Relaxed crystal structures

Sc5O7 (C2/m), relaxed in r2SCAN:
{"group": "C2/m", "cell": {"a": 10.108, "b": 3, "c": 8.972, "beta": 105.46}, "sites": [["Sc", "2a", 0, 0, 0], ["Sc", "4i", 0.109, 0, 0.4169], ["Sc", "4i", 0.3025, 0, 0.189], ["O", "2d", 0, 0.5, 0.5], ["O", "4i", 0.0447, 0, 0.7872], ["O", "4i", 0.2604, 0, 0.6422], ["O", "4i", 0.3428, 0, 0.9473]]}

NdCd6 (P4/mmm), relaxed in r2SCAN:
{"group": "P4/mmm", "cell": {"a": 4.825, "c": 7.403}, "sites": [["Nd", "1a", 0, 0, 0], ["Cd", "1b", 0, 0, 0.5], ["Cd", "1c", 0.5, 0.5, 0], ["Cd", "4i", 0, 0.5, 0.2875]]}

NdCd6 (I4/mmm), relaxed in r2SCAN:
{"group": "I4/mmm", "cell": {"a": 7.529, "c": 5.634}, "sites": [["Nd", "2a", 0, 0, 0], ["Cd", "4d", 0, 0.5, 0.25], ["Cd", "8h", 0.3051, 0.3051, 0]]}

LaCd6 (I4/mmm), no spin, relaxed in r2SCAN:
{"group": "I4/mmm", "cell": {"a": 7.626, "c": 5.63}, "sites": [["La", "2a", 0, 0, 0], ["Cd", "4d", 0, 0.5, 0.25], ["Cd", "8h", 0.3061, 0.3061, 0]]}

Lu3Al (P63/mmc), relaxed in r2SCAN:
{"group": "P6_3/mmc", "cell": {"a": 6.579, "c": 5.258}, "sites": [["Lu", "6h", 0.828, 0.656, 0.25], ["Al", "2c", "1/3", "2/3", 0.25]]}

La2Al7 (P-3m1), relaxed in r2SCAN:
{"group": "P-3m1", "cell": {"a": 6.05, "c": 6.017}, "sites": [["La", "2d", "1/3", "2/3", 0.1407], ["Al", "1a", 0, 0, 0], ["Al", "6i", 0.1769, 0.8231, 0.6628]]}

Ti5Sn2 (C2/m), relaxed in r2SCAN:
{"group": "C2/m", "cell": {"a": 9.786, "b": 3.758, "c": 6.989, "beta": 96.17}, "sites": [["Ti", "2a", 0, 0, 0], ["Ti", "4i", 0.1449, 0, 0.4251], ["Ti", "4i", 0.2921, 0, 0.8626], ["Sn", "4i", 0.4217, 0, 0.2772]]}

Ti5Sn2 (C2/m), relaxed in PBEsol:
{"group": "C2/m", "cell": {"a": 9.65, "b": 3.748, "c": 6.854, "beta": 95.96}, "sites": [["Ti", "2a", 0, 0, 0], ["Ti", "4i", 0.1449, 0, 0.4223], ["Ti", "4i", 0.2912, 0, 0.8652], ["Sn", "4i", 0.4216, 0, 0.2782]]}

La2Al7 (C2/m), relaxed in r2SCAN:
{"group": "C2/m", "cell": {"a": 10.874, "b": 4.436, "c": 8.603, "beta": 112.73}, "sites": [["La", "4i", 0.5087, 0, 0.2674], ["Al", "2a", 0, 0, 0], ["Al", "4i", 0.1346, 0, 0.5629], ["Al", "4i", 0.2297, 0, 0.3053], ["Al", "4i", 0.2507, 0, 0.9042]]}

Ti5Sn2 (R-3m), relaxed in r2SCAN:
{"group": "R-3m", "cell": {"a": 4.672, "c": 20.516}, "sites": [["Ti", "3a", 0, 0, 0], ["Ti", "6c", 0, 0, 0.1345], ["Ti", "6c", 0, 0, 0.4289], ["Sn", "6c", 0, 0, 0.2738]]}

Ti5Sn2 (R-3m), no spin, relaxed in r2SCAN:
{"group": "R-3m", "cell": {"a": 4.682, "c": 20.039}, "sites": [["Ti", "3a", 0, 0, 0], ["Ti", "6c", 0, 0, 0.1355], ["Ti", "6c", 0, 0, 0.4292], ["Sn", "6c", 0, 0, 0.2747]]}
